Relaxed structures from a DFT study of these cases:
- an inhibitor layer of pyrrole (bound by pyrrole → C4H4N* + ½ H2) on bare Cu(111)
- a full inhibitor layer of pyrrole (bound by pyrrole → C4H4N* + ½ H2) on bare Cu(111)

They can include metastable forms and reference structures, such as a clean host or a free molecule. Learned potentials proposed many of the starting structures, and made any amorphous part.

A slab (C20Cu108H20N5), relaxed in r2SCAN+rVV10 with the first 54 atoms held:
153
Lattice="13.0813 0 0 -6.5407 11.3288 0 0 0 22.5" pbc="T T F"
Cu 2.907 0 6
Cu 7.267 0 6
Cu 11.628 0 6
Cu 0.727 1.259 6
Cu 5.087 1.259 6
Cu 9.448 1.259 6
Cu -1.454 2.518 6
Cu 2.907 2.518 6
Cu 7.267 2.518 6
Cu 0.727 3.776 6
Cu 5.087 3.776 6
Cu 9.448 3.776 6
Cu -1.454 5.035 6
Cu 2.907 5.035 6
Cu 7.267 5.035 6
Cu -3.634 6.294 6
Cu 0.727 6.294 6
Cu 5.087 6.294 6
Cu -1.454 7.553 6
Cu 2.907 7.553 6
Cu 7.267 7.553 6
Cu -3.634 8.811 6
Cu 0.727 8.811 6
Cu 5.087 8.811 6
Cu -5.814 10.07 6
Cu -1.453 10.07 6
Cu 2.907 10.07 6
Cu 1.454 0 8.056
Cu 5.814 0 8.056
Cu 10.174 0 8.056
Cu -0.727 1.259 8.056
Cu 3.634 1.259 8.056
Cu 7.994 1.259 8.056
Cu 1.454 2.518 8.056
Cu 5.814 2.518 8.056
Cu 10.174 2.518 8.056
Cu -0.727 3.776 8.056
Cu 3.634 3.776 8.056
Cu 7.994 3.776 8.056
Cu -2.907 5.035 8.056
Cu 1.454 5.035 8.056
Cu 5.814 5.035 8.056
Cu -0.727 6.294 8.056
Cu 3.634 6.294 8.056
Cu 7.994 6.294 8.056
Cu -2.907 7.553 8.056
Cu 1.454 7.553 8.056
Cu 5.814 7.553 8.056
Cu -5.087 8.811 8.056
Cu -0.727 8.811 8.056
Cu 3.634 8.811 8.056
Cu -2.907 10.07 8.056
Cu 1.454 10.07 8.056
Cu 5.814 10.07 8.056
Cu 6.523 3.759 10.047
Cu 2.177 1.242 10.075
Cu 6.527 1.221 10.109
Cu -0.016 2.505 10.085
Cu 4.356 2.491 10.09
Cu 8.729 2.494 10.105
Cu 10.893 3.739 10.136
Cu 2.164 3.769 10.072
Cu -0.018 5.034 10.133
Cu 4.342 5.035 10.058
Cu 8.717 5.025 10.096
Cu -2.219 6.255 10.131
Cu 2.151 6.296 10.131
Cu 6.535 6.309 10.085
Cu -0.001 7.515 10.088
Cu 8.721 7.533 10.084
Cu 4.341 7.558 10.104
Cu -2.163 8.81 10.075
Cu 2.185 8.813 10.102
Cu 6.55 8.781 10.11
Cu -4.358 10.07 10.062
Cu 0.001 10.066 10.116
Cu 4.354 10.052 10.143
Cu -2.164 11.323 10.149
Cu 6.497 11.315 10.111
Cu 8.712 0.015 10.179
Cu 10.894 1.219 10.17
Cu 7.21 2.53 12.034
Cu 7.184 4.989 12.034
Cu -3.615 8.847 12.035
Cu 2.907 0.001 12.138
Cu 0.768 1.217 12.099
Cu 2.872 2.518 12.1
Cu 0.751 3.747 12.104
Cu 5.043 3.796 12.085
Cu 9.364 3.824 12.133
Cu 2.916 5.001 12.087
Cu 5.061 6.247 12.085
Cu -1.488 7.52 12.062
Cu 5.172 8.7 12.139
Cu 0.706 8.754 12.061
Cu 2.847 10.039 12.15
Cu -5.754 10.064 12.072
Cu 5.029 1.343 12.208
Cu -1.347 2.47 12.155
Cu -1.488 5.002 12.185
Cu 0.712 6.259 12.246
Cu 9.413 6.297 12.235
Cu 2.912 7.53 12.175
Cu 7.318 7.523 12.191
Cu -1.466 10.009 12.192
Cu 0.708 11.316 12.225
Cu 9.448 1.302 12.261
Cu 5.124 11.232 12.274
N 8.25 6.935 13.917
N 6.604 0.028 14.142
N 9.953 2.137 14.063
N 4.66 10.376 14.087
N 0.716 6.213 14.162
C 5.961 1.235 14.299
C 11.313 2.294 14.276
C 9.403 3.388 14.266
H -3.367 8.448 14.317
C 5.255 9.143 14.279
C 3.302 10.172 14.271
H 11.93 1.417 14.418
H 6.533 2.152 14.369
H 8.335 3.502 14.395
H 6.76 5.452 14.365
H 6.329 9.068 14.417
C -0.902 10.39 14.357
H 2.641 11.017 14.409
H 2.52 5.128 14.546
H -0.603 9.358 14.5
C 4.6 1.052 14.61
C -1.464 3.629 14.622
C 10.396 4.33 14.618
H -1.107 7.245 14.588
C 4.286 8.164 14.587
C 3.036 8.82 14.583
C -4.094 7.769 14.744
C -2.142 10.983 14.66
C 7.458 6.178 14.768
H 3.889 1.82 14.876
H -0.501 4.011 14.933
H -2.855 5.347 14.939
H 4.483 7.144 14.88
H 2.086 8.399 14.886
C 1.667 5.642 14.973
C -0.216 6.784 14.995
H -3.049 10.479 14.962
C 7.689 6.525 16.08
C 8.676 7.542 16.066
C 1.349 5.853 16.303
C 0.137 6.585 16.317
H 7.206 6.099 16.946
H -3.973 8.041 16.919
H 1.919 5.521 17.157
H -0.416 6.915 17.183
